Relaxed structures: P63/mmc Ti(0001) on R-3c Al2O3(01-12)

10 cells of Ti(0001) on 3 of Al2O3(01-12), with [1-100] along [01-1-1]; the film is strained by +0.8% and −2.8% in the plane and +0.5% along its normal. The learned potential PET-MAD placed the film on the substrate, for up to three pairs of terminations. DFT then relaxed up to 6 Å on each side of the interface, with the rest of the substrate held and the rest of the film rigid, and the same atoms of each slab alone.

The interface (Al60O90Ti50), relaxed in r2SCAN+rVV10:
200
Lattice="0 5.1145 0 -14.2472 0 0 0 0 40.32" pbc="T T F"
O -11.106 1.017 6.615
O -6.357 1.017 6.615
O -1.608 1.017 6.615
O -10.264 3.575 6.617
O -5.515 3.575 6.617
O -0.766 3.575 6.617
Al -9.633 0.123 7.024
Al -4.884 0.123 7.024
Al -0.135 0.123 7.024
Al -11.737 2.68 7.024
Al -6.988 2.68 7.024
Al -2.239 2.68 7.024
O -13.317 1.597 7.53
O -8.568 1.597 7.53
O -3.819 1.597 7.53
O -12.803 4.154 7.53
O -8.053 4.154 7.53
O -3.304 4.154 7.53
Al -11.89 0.474 8.305
Al -7.141 0.474 8.305
Al -2.392 0.474 8.305
Al -14.229 3.032 8.306
Al -9.48 3.032 8.306
Al -4.731 3.032 8.306
O -11.137 2.291 8.754
O -6.388 2.291 8.754
O -1.639 2.291 8.754
O -10.233 4.849 8.755
O -5.484 4.849 8.755
O -0.735 4.849 8.755
O -12.609 0.562 10.031
O -7.86 0.562 10.031
O -3.111 0.562 10.031
O -13.511 3.118 10.031
O -8.762 3.118 10.031
O -4.013 3.118 10.031
Al -11.872 2.348 10.417
Al -7.122 2.348 10.417
Al -2.373 2.348 10.417
Al -9.499 4.905 10.418
Al -4.75 4.905 10.418
Al -0.001 4.905 10.418
O -10.418 1.233 11.125
O -5.669 1.233 11.125
O -0.92 1.233 11.125
O -10.953 3.791 11.125
O -6.203 3.791 11.125
O -1.454 3.791 11.125
Al -11.873 0.119 11.833
Al -7.124 0.119 11.833
Al -2.374 0.119 11.833
Al -9.498 2.676 11.833
Al -4.749 2.676 11.833
Al 0 2.676 11.833
O -12.6 1.909 12.188
O -7.851 1.909 12.188
O -3.102 1.909 12.188
O -13.52 4.466 12.188
O -8.771 4.466 12.188
O -4.022 4.466 12.188
O -11.145 0.206 13.533
O -6.396 0.206 13.533
O -1.647 0.206 13.533
O -10.225 2.763 13.533
O -5.476 2.763 13.533
O -0.727 2.763 13.533
Al -11.873 1.996 13.889
Al -7.124 1.996 13.889
Al -2.374 1.996 13.889
Al -9.498 4.553 13.889
Al -4.749 4.553 13.889
Al 0 4.553 13.889
O -13.327 0.881 14.597
O -8.578 0.881 14.597
O -3.829 0.881 14.597
O -12.793 3.438 14.597
O -8.044 3.438 14.597
O -3.295 3.438 14.597
Al -9.498 2.323 15.305
Al -4.749 2.323 15.305
Al 0 2.323 15.305
Al -11.873 4.881 15.305
Al -7.124 4.881 15.305
Al -2.374 4.881 15.305
O -11.145 1.556 15.66
O -6.396 1.556 15.66
O -1.647 1.556 15.66
O -10.225 4.114 15.66
O -5.476 4.114 15.66
O -0.727 4.114 15.66
O -13.52 2.411 17.005
O -8.771 2.411 17.005
O -4.022 2.411 17.005
O -12.6 4.968 17.005
O -7.851 4.968 17.005
O -3.102 4.968 17.005
Al -11.873 1.643 17.36
Al -7.124 1.643 17.36
Al -2.374 1.643 17.36
Al -9.498 4.201 17.36
Al -4.749 4.201 17.36
Al 0 4.201 17.36
O -10.416 0.532 18.075
O -5.667 0.525 18.063
O -0.916 0.529 18.079
O -10.957 3.087 18.078
O -6.206 3.083 18.064
O -1.456 3.09 18.075
Al -14.245 1.976 18.78
Al -9.498 1.974 18.792
Al -4.743 1.961 18.773
Al -11.875 4.533 18.78
Al -7.129 4.519 18.774
Al -2.376 4.531 18.791
O -12.603 1.206 19.129
O -7.86 1.196 19.15
O -3.084 1.207 19.139
O -13.517 3.764 19.129
O -8.788 3.764 19.139
O -4.013 3.752 19.15
O -5.451 2.028 20.453
O -10.243 2.067 20.507
O -0.717 2.096 20.494
O -6.422 4.586 20.453
O -1.629 4.624 20.506
O -11.157 4.653 20.495
Al -11.875 1.274 20.825
Al -7.084 1.252 20.842
Al -2.337 1.324 20.83
Al -14.244 3.831 20.825
Al -4.789 3.809 20.842
Al -9.535 3.881 20.83
O -13.313 0.156 21.533
O -3.83 0.161 21.516
O -12.806 2.713 21.532
O -8.044 2.718 21.517
O -8.625 0.159 21.626
O -3.247 2.716 21.627
Al -4.733 1.565 22.323
Al -9.437 1.736 22.264
Al -7.14 4.123 22.324
Al -2.436 4.293 22.262
Al -14.16 1.603 22.367
Al -11.959 4.16 22.365
O -6.386 0.768 22.541
O -5.487 3.325 22.54
O -1.622 0.893 22.61
O -10.251 3.45 22.611
O -11.067 0.847 22.837
O -0.806 3.403 22.838
Ti -2.383 2.419 24.125
Ti -9.495 4.974 24.13
Ti -0.962 0.01 24.457
Ti -6.598 0.576 24.54
Ti -10.92 2.57 24.456
Ti -5.279 3.134 24.537
Ti -12.421 0.317 24.716
Ti -13.704 2.873 24.717
Ti -3.808 0.233 24.93
Ti -8.061 2.801 24.932
Ti -1.067 1.749 26.663
Ti -10.809 4.308 26.665
Ti -9.636 1.755 26.822
Ti -2.24 4.31 26.824
Ti -3.801 2.075 26.871
Ti -8.073 4.637 26.874
Ti -6.533 1.884 26.977
Ti -12.353 1.986 26.95
Ti -5.343 4.441 26.976
Ti -13.77 4.544 26.95
Ti -12.348 0.296 29.203
Ti -9.499 0.296 29.203
Ti -6.649 0.296 29.203
Ti -3.8 0.296 29.203
Ti -0.951 0.296 29.203
Ti -13.773 2.854 29.203
Ti -10.924 2.854 29.203
Ti -8.074 2.854 29.203
Ti -5.225 2.854 29.203
Ti -2.375 2.854 29.203
Ti -12.348 1.914 31.571
Ti -9.499 1.914 31.571
Ti -6.649 1.914 31.571
Ti -3.8 1.914 31.571
Ti -0.95 1.914 31.571
Ti -13.773 4.471 31.571
Ti -10.923 4.471 31.571
Ti -8.074 4.471 31.571
Ti -5.224 4.471 31.571
Ti -2.375 4.471 31.571
Ti -12.355 0.273 33.756
Ti -9.506 0.273 33.756
Ti -6.656 0.273 33.756
Ti -3.807 0.273 33.756
Ti -0.958 0.273 33.756
Ti -13.78 2.83 33.756
Ti -10.931 2.83 33.756
Ti -8.081 2.83 33.756
Ti -5.232 2.83 33.756
Ti -2.382 2.83 33.756

The strained slab of P63/mmc Ti(0001) alone (Ti50), relaxed in r2SCAN+rVV10:
50
Lattice="0 5.1145 0 -14.2472 0 0 0 0 22.4" pbc="T T F"
Ti -12.347 0.215 6.658
Ti -9.497 0.216 6.662
Ti -6.649 0.214 6.657
Ti -3.799 0.214 6.658
Ti -0.949 0.214 6.662
Ti -13.77 2.773 6.661
Ti -10.922 2.771 6.659
Ti -8.073 2.772 6.66
Ti -5.224 2.771 6.662
Ti -2.375 2.772 6.657
Ti -12.347 1.843 8.83
Ti -9.498 1.846 8.831
Ti -6.65 1.842 8.829
Ti -3.797 1.843 8.829
Ti -0.95 1.847 8.827
Ti -13.771 4.403 8.831
Ti -10.924 4.401 8.828
Ti -8.072 4.401 8.83
Ti -5.224 4.403 8.829
Ti -2.376 4.4 8.829
Ti -12.345 0.234 11.201
Ti -9.495 0.234 11.201
Ti -6.646 0.234 11.201
Ti -3.796 0.234 11.201
Ti -0.947 0.234 11.201
Ti -13.769 2.792 11.201
Ti -10.92 2.792 11.201
Ti -8.07 2.792 11.201
Ti -5.221 2.792 11.201
Ti -2.372 2.792 11.201
Ti -12.344 1.852 13.57
Ti -9.495 1.852 13.57
Ti -6.646 1.852 13.57
Ti -3.796 1.852 13.57
Ti -0.947 1.852 13.57
Ti -13.769 4.409 13.57
Ti -10.92 4.409 13.57
Ti -8.07 4.409 13.57
Ti -5.221 4.409 13.57
Ti -2.371 4.409 13.57
Ti -12.352 0.211 15.754
Ti -9.502 0.211 15.754
Ti -6.653 0.211 15.754
Ti -3.803 0.211 15.754
Ti -0.954 0.211 15.754
Ti -13.776 2.768 15.754
Ti -10.927 2.768 15.754
Ti -8.077 2.768 15.754
Ti -5.228 2.768 15.754
Ti -2.379 2.768 15.754
